Relaxed structures: Fm-3m PbTe(100) on R-3m NaHF2(01-12)

3 cells of PbTe(100) on 4 of NaHF2(01-12), with [001] along [2-1-10]; the film is strained by +3.2% and +1.8% in the plane and −0.2% along its normal. The learned potential PET-MAD placed the film on the substrate, for up to three pairs of terminations. DFT then relaxed up to 6 Å on each side of the interface, with the rest of the substrate held and the rest of the film rigid, and the same atoms of each slab alone.

The interface (56 F, 28 H, 28 Na, 21 Pb and 21 Te atoms), relaxed in r2SCAN+rVV10:
154
Lattice="-6.7182 0 0 -3.3591 -9.9352 0 0 0 53.76" pbc="T T F"
F -8.399 -8.352 7.191
F -5.04 -8.352 7.191
F -5.04 -3.385 7.191
F -1.681 -3.385 7.191
H -8.399 -9.377 7.548
H -5.04 -9.377 7.548
H -5.04 -4.41 7.548
H -1.681 -4.41 7.548
Na -6.72 -6.979 7.628
Na -3.36 -6.979 7.628
Na -6.72 -2.011 7.628
Na -3.36 -2.011 7.628
F -8.398 -5.52 7.963
F -5.039 -5.52 7.963
F -5.039 -0.552 7.963
F -1.68 -0.552 7.963
F -6.719 -7.155 9.874
F -3.36 -7.155 9.874
F -6.719 -2.187 9.874
F -3.36 -2.187 9.874
H -6.719 -8.194 10.314
H -3.36 -8.194 10.314
Na -8.4 -5.705 10.269
Na -5.041 -5.705 10.269
H -6.719 -3.226 10.314
H -3.36 -3.226 10.314
Na -5.041 -0.738 10.269
Na -1.682 -0.738 10.269
F -6.72 -9.241 10.744
F -3.361 -9.241 10.744
F -6.72 -4.273 10.744
F -3.361 -4.273 10.744
F -8.398 -5.981 12.553
F -5.039 -5.981 12.553
F -5.039 -1.013 12.553
F -1.68 -1.013 12.553
Na -6.718 -9.511 12.996
Na -3.359 -9.511 12.996
H -8.398 -7.027 12.996
H -5.039 -7.027 12.996
Na -6.718 -4.543 12.996
Na -3.359 -4.543 12.996
H -5.039 -2.059 12.996
H -1.68 -2.059 12.996
F -8.398 -8.072 13.44
F -5.039 -8.072 13.44
F -5.039 -3.105 13.44
F -1.68 -3.105 13.44
F -6.718 -9.813 15.231
F -3.359 -9.813 15.231
F -6.718 -4.845 15.231
F -3.359 -4.845 15.231
Na -8.398 -8.375 15.674
Na -5.039 -8.375 15.674
H -6.718 -5.891 15.674
H -3.359 -5.891 15.674
Na -5.039 -3.407 15.674
Na -1.68 -3.407 15.674
H -6.718 -0.923 15.674
H -3.359 -0.923 15.674
F -6.718 -6.937 16.118
F -3.359 -6.937 16.118
F -6.718 -1.969 16.118
F -3.359 -1.969 16.118
F -8.398 -8.677 17.909
F -5.039 -8.677 17.909
F -5.039 -3.709 17.909
F -1.68 -3.709 17.909
H -8.398 -9.723 18.353
H -5.039 -9.723 18.353
Na -6.718 -7.239 18.353
Na -3.359 -7.239 18.353
H -5.039 -4.755 18.353
H -1.68 -4.755 18.353
Na -6.718 -2.271 18.353
Na -3.359 -2.271 18.353
F -8.398 -5.801 18.796
F -5.039 -5.801 18.796
F -5.039 -0.834 18.796
F -1.68 -0.834 18.796
F -6.734 -7.522 20.61
F -3.343 -7.494 20.611
F -6.74 -2.517 20.612
F -3.334 -2.525 20.621
H -3.324 -8.537 21.035
H -6.722 -3.573 21.035
H -3.351 -3.587 21.026
H -6.75 -8.559 21.071
Na -5.052 -6.089 21.057
Na -8.383 -6.042 21.065
Na -5.036 -1.129 21.064
Na -1.677 -1.062 21.107
F -3.387 -4.642 21.424
F -6.765 -9.596 21.527
F -3.308 -9.586 21.477
F -6.689 -4.615 21.457
F -5.08 -6.215 23.33
F -8.361 -6.252 23.362
F -5.063 -1.367 23.374
F -1.636 -1.177 23.452
H -1.691 -2.358 23.595
Na -3.306 -9.709 23.716
H -5.077 -7.362 23.691
Na -3.371 -4.861 23.675
Na -6.698 -4.745 23.736
F -1.735 -3.428 23.668
Na -6.755 -9.807 23.792
H -8.363 -7.308 23.804
H -5.007 -2.372 23.871
F -5.074 -8.4 23.956
F -8.364 -8.331 24.258
F -4.957 -3.426 24.341
Te -4.221 -7.116 27.006
Te -7.617 -3.84 27.026
Te -4.227 -0.547 27.02
Pb -7.861 -7.265 27.082
Pb -4.523 -3.833 27.12
Pb -1.13 -0.607 27.154
Pb -4.352 -7.144 30.112
Te -7.607 -7.165 30.179
Pb -7.729 -3.899 30.154
Te -4.262 -3.83 30.227
Pb -4.359 -0.558 30.19
Te -0.896 -0.531 30.183
Pb -7.646 -7.165 33.486
Te -4.287 -7.165 33.486
Te -7.646 -3.853 33.486
Pb -4.287 -3.853 33.486
Te -4.287 -0.542 33.486
Pb -0.928 -0.542 33.486
Te -7.646 -7.165 36.733
Pb -4.287 -7.165 36.733
Pb -7.646 -3.853 36.733
Te -4.287 -3.853 36.733
Pb -4.287 -0.542 36.733
Te -0.928 -0.542 36.733
Pb -7.646 -7.165 39.979
Te -4.287 -7.165 39.979
Te -7.646 -3.853 39.979
Pb -4.287 -3.853 39.979
Te -4.287 -0.542 39.979
Pb -0.928 -0.542 39.979
Te -7.648 -7.178 43.309
Te -4.289 -3.866 43.309
Te -0.93 -0.554 43.309
Pb -4.271 -7.169 43.407
Pb -7.63 -3.857 43.407
Pb -4.271 -0.545 43.407
Pb -7.647 -7.15 46.353
Pb -4.288 -3.838 46.353
Pb -0.929 -0.527 46.353
Te -4.289 -7.173 46.5
Te -7.648 -3.861 46.5
Te -4.289 -0.549 46.5

The strained slab of Fm-3m PbTe(100) alone (21 Pb and 21 Te atoms), relaxed in r2SCAN+rVV10:
42
Lattice="-6.7182 0 0 -3.3591 -9.9352 0 0 0 33.6" pbc="T T F"
Te -4.248 -7.166 7.043
Te -7.605 -3.852 7.041
Te -4.243 -0.539 7.044
Pb -7.849 -7.131 7.169
Pb -4.484 -3.818 7.166
Pb -1.123 -0.507 7.165
Te -7.633 -7.169 10.215
Pb -4.332 -7.156 10.155
Te -4.269 -3.858 10.216
Pb -7.693 -3.846 10.155
Pb -4.335 -0.531 10.153
Te -0.913 -0.543 10.214
Pb -7.715 -7.152 13.545
Te -4.356 -7.152 13.545
Te -7.715 -3.841 13.545
Pb -4.356 -3.841 13.545
Te -4.356 -0.529 13.545
Pb -0.997 -0.529 13.545
Te -7.715 -7.152 16.791
Pb -4.356 -7.152 16.791
Pb -7.715 -3.841 16.791
Te -4.356 -3.841 16.791
Pb -4.356 -0.529 16.791
Te -0.997 -0.529 16.791
Pb -7.715 -7.152 20.038
Te -4.356 -7.152 20.038
Te -7.715 -3.841 20.038
Pb -4.356 -3.841 20.038
Te -4.356 -0.529 20.038
Pb -0.997 -0.529 20.038
Te -7.717 -7.165 23.368
Te -4.358 -3.853 23.368
Te -0.999 -0.541 23.368
Pb -4.34 -7.156 23.466
Pb -7.699 -3.844 23.466
Pb -4.34 -0.532 23.466
Pb -7.717 -7.137 26.412
Pb -4.358 -3.825 26.412
Pb -0.998 -0.514 26.412
Te -4.359 -7.16 26.559
Te -7.718 -3.848 26.559
Te -4.359 -0.536 26.559
